Relaxed structures: P312 SrGeTeO6(11-22) on I-42d AgAlTe2(101)

2 cells of SrGeTeO6(11-22) on 3 of AgAlTe2(101), with [11-2-3] along [11-1]; the film is strained by +1.9% and −2.4% in the plane and +0.4% along its normal. The learned potential PET-MAD placed the film on the substrate, for up to three pairs of terminations. DFT then relaxed up to 6 Å on each side of the interface, with the rest of the substrate held and the rest of the film rigid, and the same atoms of each slab alone.

The interface (24 Ag, 24 Al, 20 Ge, 120 O, 20 Sr and 68 Te atoms), relaxed in r2SCAN+rVV10:
276
Lattice="-3.1689 6.7986 0 -15.8444 -6.7986 0 0 0 56" pbc="T T F"
Te -11.729 -2.876 7.503
Te -8.56 3.923 7.503
Te -2.223 3.923 7.503
Ag -16.081 -4.374 8.321
Ag -12.912 2.425 8.321
Ag -6.574 2.424 8.321
Ag -16.224 -1.518 8.973
Ag -9.886 -1.518 8.973
Ag -3.548 -1.518 8.973
Te -14.095 -5.696 9.433
Te -10.927 1.103 9.433
Te -4.589 1.103 9.433
Al -12.585 -3.535 9.85
Al -9.416 3.264 9.85
Al -3.079 3.264 9.85
Te -14.085 -1.505 10.672
Te -7.747 -1.505 10.672
Te -4.579 5.293 10.672
Al -15.829 -6.187 11.351
Al -12.66 0.611 11.351
Al -6.322 0.611 11.351
Te -11.081 -4.192 11.923
Te -7.912 2.606 11.923
Te -1.575 2.606 11.923
Ag -15.844 -2.064 12.754
Ag -9.507 -2.064 12.754
Ag -6.338 4.735 12.754
Te -17.557 0.005 13.455
Te -11.22 0.005 13.455
Te -4.882 0.005 13.455
Ag -12.676 -4.724 14.156
Ag -9.507 2.074 14.156
Ag -3.169 2.074 14.156
Te -14.26 -2.596 14.971
Te -7.922 -2.596 14.971
Te -4.753 4.203 14.971
Al -12.675 -0.587 15.558
Al -6.338 -0.587 15.558
Al -3.169 6.212 15.558
Te -14.131 1.482 16.259
Te -7.794 1.482 16.259
Te -1.456 1.482 16.259
Al -15.844 -3.247 16.96
Al -9.507 -3.247 16.96
Al -6.338 3.551 16.96
Te -17.429 -1.238 17.547
Te -11.091 -1.238 17.547
Te -4.753 -1.238 17.547
Ag -15.844 0.89 18.361
Ag -9.507 0.89 18.361
Ag -3.169 0.89 18.361
Te -14.389 -3.839 19.062
Te -11.22 2.959 19.062
Te -4.882 2.959 19.062
Ag -12.676 -1.77 19.763
Ag -6.338 -1.77 19.763
Ag -3.169 5.028 19.763
Te -14.26 0.358 20.578
Te -7.922 0.358 20.578
Te -1.584 0.358 20.578
Al -15.844 -4.431 21.165
Al -12.675 2.367 21.165
Al -6.338 2.368 21.165
Te -17.3 -2.362 21.866
Te -10.963 -2.362 21.866
Te -7.794 4.436 21.866
Al -15.844 -0.293 22.567
Al -9.507 -0.293 22.567
Al -3.169 -0.293 22.567
Te -14.26 -5.083 23.154
Te -11.091 1.716 23.154
Te -4.753 1.716 23.154
Ag -12.821 -2.862 23.836
Ag -3.198 3.866 23.969
Ag -9.295 3.651 24.056
Te -7.619 -0.762 24.352
Te -4.88 5.932 24.648
Te -14.396 -0.762 24.686
Ag -13.039 1.63 25.186
Ag -15.459 -5.862 25.623
Ag -5.938 1.41 25.656
Te -1.445 3.051 25.948
Te -11.572 -3.18 26.345
Te -8.093 3.172 26.464
Al -15.912 -1.666 26.676
Al -6.354 5.175 26.691
Te -8.076 -0.981 27.073
Al -10.646 -1.115 27.639
Te -11.709 1.284 27.619
Te -4.512 0.357 27.735
Te -17.113 0.297 27.846
Al -2.928 2.422 28.021
Al -10.215 3.483 28.095
Te -4.71 4.24 28.392
Al -12.592 -4.273 28.52
Te -14.615 -2.621 28.813
O -10.475 -1.547 29.306
O -2.049 2.086 29.544
O -7.279 -2.965 29.779
O -11.736 -3.882 30.028
O -15.242 -5.717 30.446
Te -8.411 -1.06 30.578
O -2.918 -0.502 30.644
Te -16.297 -4.215 30.697
Ge -11.306 -2.267 30.748
Sr -11.395 1.858 30.929
Sr -3.574 5.675 30.926
O -12.104 -0.589 31.089
Ge -3.101 1.119 31.136
O -17.133 -2.526 31.225
O -4.099 2.679 31.207
O -9.226 0.619 31.263
O -6.755 1.911 31.438
O -14.771 -1.118 31.492
O -9.626 -2.267 31.562
O -1.576 1.599 31.983
O -15.168 -3.745 32.205
O -7.342 -0.777 32.153
O -12.255 -2.686 32.312
Sr -4.841 -1.695 32.401
Sr -12.995 -5.05 32.453
Ge -15.909 -2.091 32.62
Te -13.243 -1.013 32.615
O -4.255 0.649 32.582
Ge -7.974 1.105 32.593
Te -5.311 2.246 32.667
O -8.889 2.785 32.942
O -16.885 -0.505 32.997
O -13.741 0.832 32.977
O -5.873 4.065 33.001
O -11.476 2.062 33.301
O -3.583 5.403 33.305
O -14.448 -1.834 33.847
O -6.573 1.365 33.837
O -12.007 -0.605 34.032
O -9.069 0.578 34.046
O -16.964 -2.742 34.051
O -4.152 2.741 34.143
Sr -9.715 -1.755 34.404
Te -17.927 -1.131 34.478
Ge -12.64 1.136 34.483
Sr -1.843 1.711 34.497
Te -9.961 2.255 34.456
Ge -4.735 4.492 34.477
O -2.482 -0.672 34.849
O -15.37 -6.15 34.91
O -10.399 -4.047 34.87
O -7.419 -2.766 34.891
O -12.992 -4.915 35.099
O -5.066 -1.532 35.099
O -11.194 1.37 35.644
O -3.272 4.769 35.644
O -16.708 -0.744 35.905
O -13.686 0.513 35.925
O -8.786 2.655 35.905
O -5.764 3.913 35.925
Ge -14.184 -5.785 36.319
Te -11.515 -4.65 36.31
Ge -6.261 -2.385 36.319
Sr -14.431 -1.822 36.308
Te -3.593 -1.251 36.31
Sr -6.508 1.577 36.308
O -15.1 -4.169 36.726
O -7.177 -0.769 36.726
O -12.155 -2.866 36.751
O -4.233 0.534 36.751
O -9.812 -1.556 36.989
O -1.89 1.843 36.989
O -15.898 1.263 37.498
O -7.975 4.662 37.498
O -15.22 -6.392 37.779
O -10.321 -4.251 37.759
O -7.298 -2.993 37.779
O -2.398 -0.851 37.759
Te -16.219 -4.758 38.164
Ge -10.965 -2.492 38.173
Te -8.297 -1.358 38.164
Ge -3.043 0.907 38.173
Sr -11.212 1.47 38.162
Sr -3.289 4.869 38.162
O -16.858 -2.973 38.605
O -11.881 -0.876 38.581
O -8.936 0.427 38.605
O -3.958 2.523 38.581
O -14.516 -1.664 38.843
O -6.594 1.736 38.843
O -9.51 -2.243 39.352
O -1.588 1.156 39.352
O -15.024 -4.358 39.613
O -12.002 -3.1 39.633
O -7.102 -0.958 39.613
O -4.079 0.299 39.633
Sr -12.746 -5.436 40.016
Ge -15.668 -2.599 40.027
Sr -4.824 -2.036 40.016
Te -13 -1.465 40.018
Ge -7.746 0.8 40.027
Te -5.078 1.934 40.018
O -16.584 -0.984 40.434
O -8.662 2.416 40.434
O -13.639 0.319 40.459
O -5.717 3.719 40.459
O -11.297 1.629 40.697
O -3.375 5.028 40.697
O -14.213 -2.351 41.206
O -6.291 1.049 41.206
O -16.705 -3.207 41.487
O -11.805 -1.066 41.467
O -8.783 0.192 41.487
O -3.883 2.334 41.467
Sr -9.527 -2.143 41.87
Te -17.703 -1.573 41.872
Ge -12.449 0.693 41.881
Sr -1.605 1.256 41.87
Te -9.781 1.827 41.872
Ge -4.527 4.092 41.881
O -18.343 0.212 42.313
O -13.365 2.309 42.289
O -10.421 3.612 42.313
O -5.443 5.708 42.289
O -12.831 -5.277 42.551
O -4.909 -1.878 42.551
O -11.001 0.928 43.081
O -3.078 4.328 43.081
O -16.515 -1.136 43.331
O -13.562 0.072 43.292
O -8.593 2.263 43.331
O -5.64 3.471 43.292
Sr -14.226 -2.284 43.608
Sr -6.304 1.116 43.608
Ge -17.17 0.598 43.73
Te -14.482 1.713 43.734
Ge -9.248 3.998 43.73
Te -6.56 5.113 43.734
O -14.902 -4.584 44.114
O -6.98 -1.185 44.114
O -11.927 -3.3 44.169
O -4.005 0.099 44.169
O -9.552 -2.138 44.333
O -1.629 1.261 44.333
O -15.716 0.831 44.923
O -7.793 4.23 44.923
O -18.168 0.057 45.29
O -13.342 2.093 45.258
O -10.246 3.456 45.29
O -5.42 5.493 45.258
Te -16.063 -5.128 45.567
Ge -10.745 -2.916 45.587
Te -8.141 -1.729 45.567
Ge -2.823 0.484 45.587
O -16.686 -3.317 45.772
O -11.618 -1.255 45.823
O -8.763 0.082 45.772
O -3.696 2.145 45.823
O -14.373 -1.801 46.028
Sr -11.019 1.203 46
O -6.45 1.598 46.028
Sr -3.097 4.603 46
O -9.33 -2.633 46.775
O -1.408 0.766 46.775
O -14.951 -4.506 47.056
O -11.948 -3.386 47.059
O -7.029 -1.107 47.056
O -4.026 0.013 47.059
Ge -15.57 -2.694 47.175
Te -12.881 -1.702 47.221
Ge -7.648 0.706 47.175
Te -4.959 1.697 47.221
Sr -15.996 0.788 47.287
Sr -8.074 4.187 47.287
O -16.735 -1.529 47.682
O -8.813 1.87 47.682
O -12.813 0.019 47.837
O -4.891 3.418 47.837
O -14.167 -2.423 48.449
O -6.245 0.976 48.449

The strained slab of P312 SrGeTeO6(11-22) alone (20 Ge, 120 O, 20 Sr and 20 Te atoms), relaxed in r2SCAN+rVV10:
180
Lattice="-3.1689 6.7986 0 -15.8444 -6.7986 0 0 0 32" pbc="T T F"
O -9.985 -1.565 6.673
O -2.063 1.835 6.674
O -15.315 -5.857 7.315
O -7.392 -2.457 7.316
O -11.076 -4.037 7.461
O -3.154 -0.638 7.46
Sr -11.906 1.911 7.81
Sr -3.985 5.31 7.81
Te -16.495 -4.586 7.896
Ge -11.154 -2.383 7.942
Te -8.574 -1.186 7.896
Ge -3.233 1.016 7.942
O -17.065 -2.756 8.055
O -12.073 -0.712 8.057
O -9.142 0.644 8.054
O -4.151 2.687 8.057
O -14.743 -1.357 8.339
O -6.822 2.042 8.339
O -9.685 -2.15 9.098
O -1.763 1.249 9.098
Sr -12.898 -5.153 9.165
O -15.266 -3.989 9.245
Sr -4.976 -1.754 9.164
O -7.344 -0.589 9.244
O -12.361 -2.778 9.35
O -4.439 0.621 9.35
Ge -15.922 -2.21 9.51
Te -13.279 -1.115 9.545
Ge -8 1.19 9.51
Te -5.358 2.284 9.545
O -16.876 -0.592 9.849
O -13.77 0.742 9.835
O -8.954 2.807 9.849
O -5.847 4.141 9.835
O -11.511 1.978 10.178
O -3.589 5.377 10.178
O -14.542 -1.885 10.76
O -6.621 1.515 10.76
O -17.035 -2.803 10.923
O -9.112 0.596 10.923
O -12.094 -0.663 10.998
O -4.172 2.737 10.997
Te -17.94 -1.154 11.357
Ge -12.682 1.094 11.382
Te -10.018 2.245 11.357
Ge -4.76 4.493 11.382
Sr -9.813 -1.7 11.503
Sr -1.891 1.699 11.503
O -15.399 -6.187 11.805
O -10.427 -4.086 11.764
O -7.476 -2.787 11.805
O -2.505 -0.686 11.764
O -13.024 -4.95 12.005
O -5.102 -1.551 12.005
O -11.229 1.344 12.549
O -3.307 4.744 12.549
O -16.743 -0.77 12.81
O -13.72 0.487 12.831
O -8.821 2.629 12.81
O -5.798 3.887 12.831
Ge -14.218 -5.81 13.224
Te -11.55 -4.676 13.215
Ge -6.296 -2.411 13.224
Sr -14.465 -1.848 13.213
Te -3.628 -1.277 13.215
Sr -6.543 1.552 13.213
O -15.134 -4.194 13.632
O -7.212 -0.795 13.632
O -12.189 -2.891 13.656
O -4.267 0.508 13.656
O -9.847 -1.582 13.894
O -1.925 1.817 13.894
O -15.932 1.237 14.403
O -8.01 4.636 14.403
O -15.255 -6.418 14.685
O -10.355 -4.276 14.664
O -7.333 -3.019 14.685
O -2.433 -0.877 14.664
Te -16.253 -4.783 15.069
Ge -10.999 -2.518 15.078
Te -8.331 -1.384 15.069
Ge -3.077 0.881 15.078
Sr -11.246 1.444 15.067
Sr -3.324 4.844 15.067
O -16.893 -2.999 15.51
O -11.915 -0.902 15.486
O -8.97 0.401 15.51
O -3.993 2.497 15.486
O -14.55 -1.689 15.748
O -6.628 1.71 15.748
O -9.544 -2.269 16.257
O -1.622 1.13 16.257
O -15.059 -4.384 16.518
O -12.036 -3.126 16.539
O -7.136 -0.984 16.518
O -4.114 0.273 16.539
Sr -12.781 -5.461 16.921
Ge -15.703 -2.625 16.932
Sr -4.859 -2.062 16.921
Te -13.034 -1.491 16.924
Ge -7.78 0.774 16.932
Te -5.112 1.908 16.924
O -16.619 -1.009 17.34
O -8.696 2.39 17.34
O -13.674 0.294 17.364
O -5.752 3.693 17.364
O -11.331 1.603 17.602
O -3.409 5.002 17.602
O -14.248 -2.376 18.111
O -6.326 1.023 18.111
O -16.739 -3.233 18.393
O -11.84 -1.091 18.372
O -8.817 0.166 18.393
O -3.918 2.308 18.372
Sr -9.562 -2.169 18.775
Te -17.738 -1.598 18.777
Ge -12.484 0.667 18.786
Sr -1.64 1.23 18.775
Te -9.816 1.801 18.777
Ge -4.562 4.066 18.786
O -18.377 0.186 19.218
O -13.4 2.283 19.194
O -10.455 3.586 19.218
O -5.478 5.682 19.194
O -12.866 -5.303 19.456
O -4.944 -1.904 19.456
O -11.035 0.903 19.986
O -3.113 4.302 19.986
O -16.549 -1.162 20.236
O -13.596 0.046 20.197
O -8.627 2.237 20.236
O -5.674 3.445 20.197
Sr -14.26 -2.309 20.514
Sr -6.338 1.09 20.514
Ge -17.205 0.573 20.635
Te -14.516 1.688 20.639
Ge -9.282 3.972 20.635
Te -6.594 5.087 20.639
O -14.937 -4.61 21.019
O -7.015 -1.211 21.019
O -11.962 -3.326 21.074
O -4.04 0.073 21.074
O -9.586 -2.164 21.238
O -1.664 1.235 21.238
O -15.75 0.805 21.828
O -7.828 4.204 21.828
O -18.203 0.031 22.195
O -13.377 2.067 22.163
O -10.28 3.43 22.195
O -5.455 5.467 22.163
Te -16.097 -5.154 22.472
Ge -10.78 -2.941 22.492
Te -8.175 -1.754 22.472
Ge -2.857 0.458 22.492
O -16.72 -3.343 22.677
O -11.653 -1.281 22.729
O -8.798 0.056 22.677
O -3.731 2.119 22.729
O -14.407 -1.827 22.933
Sr -11.053 1.178 22.905
O -6.485 1.573 22.933
Sr -3.131 4.577 22.905
O -9.364 -2.659 23.68
O -1.442 0.741 23.68
O -14.985 -4.532 23.961
O -11.983 -3.412 23.964
O -7.063 -1.132 23.961
O -4.06 -0.013 23.964
Ge -15.605 -2.72 24.08
Te -12.915 -1.728 24.126
Ge -7.682 0.68 24.08
Te -4.993 1.672 24.126
Sr -16.03 0.762 24.192
Sr -8.108 4.161 24.192
O -16.769 -1.555 24.587
O -8.847 1.844 24.587
O -12.847 -0.007 24.742
O -4.925 3.392 24.742
O -14.201 -2.449 25.354
O -6.279 0.95 25.354

The interface (24 Ag, 24 Al, 20 Ge, 120 O, 20 Sr and 68 Te atoms), relaxed in r2SCAN+rVV10:
276
Lattice="-3.1689 6.7986 0 -15.8444 -6.7986 0 0 0 56" pbc="T T F"
Te -14.189 -5.62 7.397
Te -11.02 1.178 7.397
Te -4.682 1.178 7.397
Te -14.21 -1.415 8.355
Te -7.873 -1.415 8.355
Te -4.704 5.383 8.355
Al -13.091 -3.708 8.649
Al -9.923 3.091 8.649
Al -3.585 3.091 8.649
Al -15.841 -6.289 9.273
Al -12.672 0.51 9.273
Al -6.334 0.51 9.273
Te -10.961 -4.158 10.003
Te -7.792 2.64 10.003
Te -1.454 2.64 10.003
Ag -15.698 -1.937 10.651
Ag -9.36 -1.937 10.651
Ag -6.191 4.862 10.651
Te -17.58 -0.021 11.423
Te -11.242 -0.021 11.423
Te -4.904 -0.021 11.423
Ag -12.696 -4.738 12.102
Ag -9.527 2.061 12.102
Ag -3.189 2.061 12.102
Te -14.26 -2.596 12.945
Te -7.922 -2.596 12.945
Te -4.753 4.203 12.945
Al -12.675 -0.587 13.532
Al -6.338 -0.587 13.532
Al -3.169 6.212 13.532
Te -14.131 1.482 14.233
Te -7.794 1.482 14.233
Te -1.456 1.482 14.233
Al -15.844 -3.247 14.934
Al -9.507 -3.247 14.934
Al -6.338 3.551 14.934
Te -17.429 -1.238 15.521
Te -11.091 -1.238 15.521
Te -4.753 -1.238 15.521
Ag -15.844 0.89 16.336
Ag -9.507 0.89 16.336
Ag -3.169 0.89 16.336
Te -14.389 -3.839 17.036
Te -11.22 2.959 17.036
Te -4.882 2.959 17.036
Ag -12.676 -1.77 17.737
Ag -6.338 -1.77 17.737
Ag -3.169 5.028 17.737
Te -14.26 0.358 18.552
Te -7.922 0.358 18.552
Te -1.584 0.358 18.552
Al -15.844 -4.431 19.139
Al -12.675 2.367 19.139
Al -6.338 2.368 19.139
Te -17.3 -2.362 19.84
Te -10.963 -2.362 19.84
Te -7.794 4.436 19.84
Al -15.844 -0.293 20.541
Al -9.507 -0.293 20.541
Al -3.169 -0.293 20.541
Te -14.26 -5.083 21.128
Te -11.091 1.716 21.128
Te -4.753 1.716 21.128
Ag -12.676 -2.954 21.943
Ag -9.507 3.844 21.943
Ag -3.169 3.844 21.943
Te -14.389 -0.885 22.644
Te -8.051 -0.885 22.644
Te -4.882 5.913 22.644
Ag -15.844 -5.615 23.345
Ag -12.675 1.184 23.345
Ag -6.338 1.184 23.345
Te -11.064 -3.454 24.054
Te -17.398 -3.446 24.11
Te -7.944 3.288 24.17
Al -9.523 -1.482 24.748
Al -6.337 5.291 24.737
Al -15.841 -1.446 24.789
Te -10.963 0.59 25.489
Te -4.565 0.625 25.467
Te -17.276 0.658 25.469
Al -12.718 -3.934 26.004
Al -3.015 2.696 26.181
Al -9.356 2.59 26.302
Te -7.858 -2.185 26.721
Te -4.725 4.676 26.688
Te -14.409 -2.141 26.875
Ag -6.668 0.328 27.167
Ag -0.341 0.345 27.203
Ag -12.733 0.092 27.493
Ag -6.674 3.146 27.757
Te -11.33 -4.535 28.036
Te -1.93 2.102 28.42
Te -8.671 1.528 28.629
Ag -8.78 -3.741 28.651
Ag -15.675 -3.304 29.439
O -13.298 -0.117 29.635
O -5.631 3.226 29.859
O -8.101 4.429 30.541
O -12.098 2.266 30.561
O -4.545 5.73 30.602
O -16.416 1.105 30.727
Te -15.294 -0.422 30.751
Te -7.142 2.934 31.04
Sr -12.207 -3.479 31.095
Sr -3.706 -0.145 31.05
Ge -12.426 0.585 31.054
O -14.433 -2.502 31.214
Ge -4.496 4.103 31.175
O -11.47 -1.033 31.292
O -6.515 1.116 31.332
O -3.584 2.457 31.326
O -16.764 -3.723 31.564
O -8.888 -0.242 31.568
O -14.011 0.446 31.972
O -16.226 -1.075 32.348
O -5.977 3.845 32.264
O -8.364 2.383 32.412
Sr -18.548 0.101 32.494
O -11.402 1.038 32.615
O -3.312 4.532 32.593
Ge -15.538 -2.794 32.689
Ge -7.688 0.59 32.734
Sr -10.698 3.408 32.66
Te -10.335 -0.549 32.791
Te -2.379 2.878 32.807
O -14.657 -4.457 33.13
O -9.779 -2.371 33.129
O -6.77 -1.048 33.105
O -1.897 1.015 33.081
O -12.059 -3.672 33.445
O -4.176 -0.209 33.41
O -16.941 -3.116 33.962
O -9.102 0.319 33.976
O -14.44 -2.218 34.116
O -11.523 -1.011 34.236
O -6.591 1.172 34.168
O -3.562 2.433 34.258
Te -13.583 -3.885 34.602
Ge -10.918 -2.742 34.624
Te -5.673 -0.48 34.584
Sr -13.828 0.118 34.563
Ge -2.999 0.661 34.62
Sr -5.872 3.469 34.707
O -16.132 1.139 35.04
O -13.151 2.442 34.989
O -8.217 4.542 35.021
O -5.254 5.841 34.995
O -18.501 -0.097 35.236
O -10.571 3.296 35.241
O -12.373 -2.989 35.781
O -4.45 0.41 35.781
O -14.781 -4.274 36.041
O -6.859 -0.875 36.041
O -9.881 -2.132 36.062
O -1.959 1.267 36.062
Te -8.883 -3.767 36.447
Sr -17.059 -3.196 36.444
Te -0.96 -0.368 36.447
Sr -9.136 0.203 36.444
Ge -14.137 -6.032 36.455
Ge -6.214 -2.633 36.455
O -16.39 -0.85 36.863
O -11.412 1.247 36.888
O -8.467 2.55 36.863
O -3.49 4.646 36.888
O -13.755 -0.062 37.126
O -5.832 3.337 37.126
O -15.592 -6.281 37.635
O -7.669 -2.882 37.635
O -13.1 -5.424 37.916
O -10.077 -4.167 37.895
O -5.178 -2.025 37.916
O -2.155 -0.768 37.895
Sr -12.355 -3.089 38.298
Te -15.27 -0.261 38.301
Sr -4.433 0.31 38.298
Ge -12.602 0.873 38.309
Te -7.348 3.139 38.301
Ge -4.68 4.273 38.309
O -14.631 -2.045 38.742
O -11.686 -0.742 38.717
O -6.709 1.354 38.742
O -3.764 2.657 38.717
O -16.973 -3.355 38.98
O -9.051 0.045 38.98
O -14.057 0.625 39.489
O -6.135 4.024 39.489
O -16.465 -0.661 39.749
O -8.543 2.739 39.749
O -11.565 1.481 39.77
O -3.643 4.881 39.77
Sr -15.574 -6.381 40.153
Sr -7.652 -2.982 40.153
Ge -15.821 -2.419 40.163
Te -10.567 -0.154 40.155
Ge -7.899 0.981 40.163
Te -2.645 3.246 40.155
O -14.905 -4.035 40.571
O -9.928 -1.938 40.596
O -6.983 -0.635 40.571
O -2.005 1.461 40.596
O -12.27 -3.248 40.834
O -4.348 0.152 40.834
O -17.276 -2.668 41.343
O -9.354 0.732 41.343
O -14.784 -1.811 41.624
O -11.762 -0.553 41.603
O -6.862 1.588 41.624
O -3.84 2.846 41.603
Te -13.786 -3.446 42.009
Ge -11.117 -2.312 42.017
Te -5.863 -0.046 42.009
Sr -14.04 0.524 42.007
Ge -3.195 1.088 42.017
Sr -6.117 3.924 42.007
O -13.146 -5.231 42.45
O -10.202 -3.928 42.425
O -5.224 -1.831 42.45
O -2.279 -0.528 42.425
O -15.489 -6.54 42.688
O -7.567 -3.14 42.688
O -12.566 -2.547 43.217
O -4.644 0.852 43.217
O -10.005 -1.691 43.428
O -2.083 1.708 43.428
O -14.974 -3.882 43.468
O -7.052 -0.483 43.468
Sr -17.263 -2.735 43.745
Sr -9.341 0.665 43.745
Ge -14.319 -5.617 43.867
Te -9.085 -3.332 43.871
Ge -6.397 -2.217 43.867
Te -1.163 0.067 43.871
O -16.587 -0.434 44.251
O -11.64 1.681 44.306
O -8.665 2.965 44.251
O -3.717 5.081 44.306
O -14.015 0.52 44.469
O -6.093 3.919 44.469
O -15.774 -5.849 45.06
O -7.851 -2.45 45.06
O -13.321 -5.075 45.426
O -10.225 -3.712 45.394
O -5.399 -1.676 45.426
O -2.302 -0.313 45.394
Te -15.426 0.11 45.703
Ge -12.822 1.297 45.724
Te -7.504 3.509 45.703
Ge -4.899 4.696 45.724
O -14.803 -1.701 45.908
O -6.881 1.698 45.908
O -11.949 -0.364 45.96
O -4.026 3.035 45.96
Sr -12.548 -2.822 46.136
Sr -4.626 0.577 46.136
O -17.116 -3.217 46.165
O -9.194 0.182 46.165
O -14.237 1.014 46.911
O -6.315 4.413 46.911
O -16.538 -0.512 47.192
O -11.619 1.767 47.195
O -8.616 2.887 47.192
O -3.697 5.167 47.195
Ge -15.919 -2.324 47.311
Ge -7.997 1.075 47.311
Sr -15.493 -5.806 47.424
Sr -7.571 -2.407 47.424
Te -10.686 0.083 47.357
Te -2.764 3.482 47.357
O -14.754 -3.489 47.818
O -6.832 -0.09 47.818
O -10.754 -1.638 47.973
O -2.832 1.761 47.973
O -17.322 -2.595 48.585
O -9.4 0.805 48.585
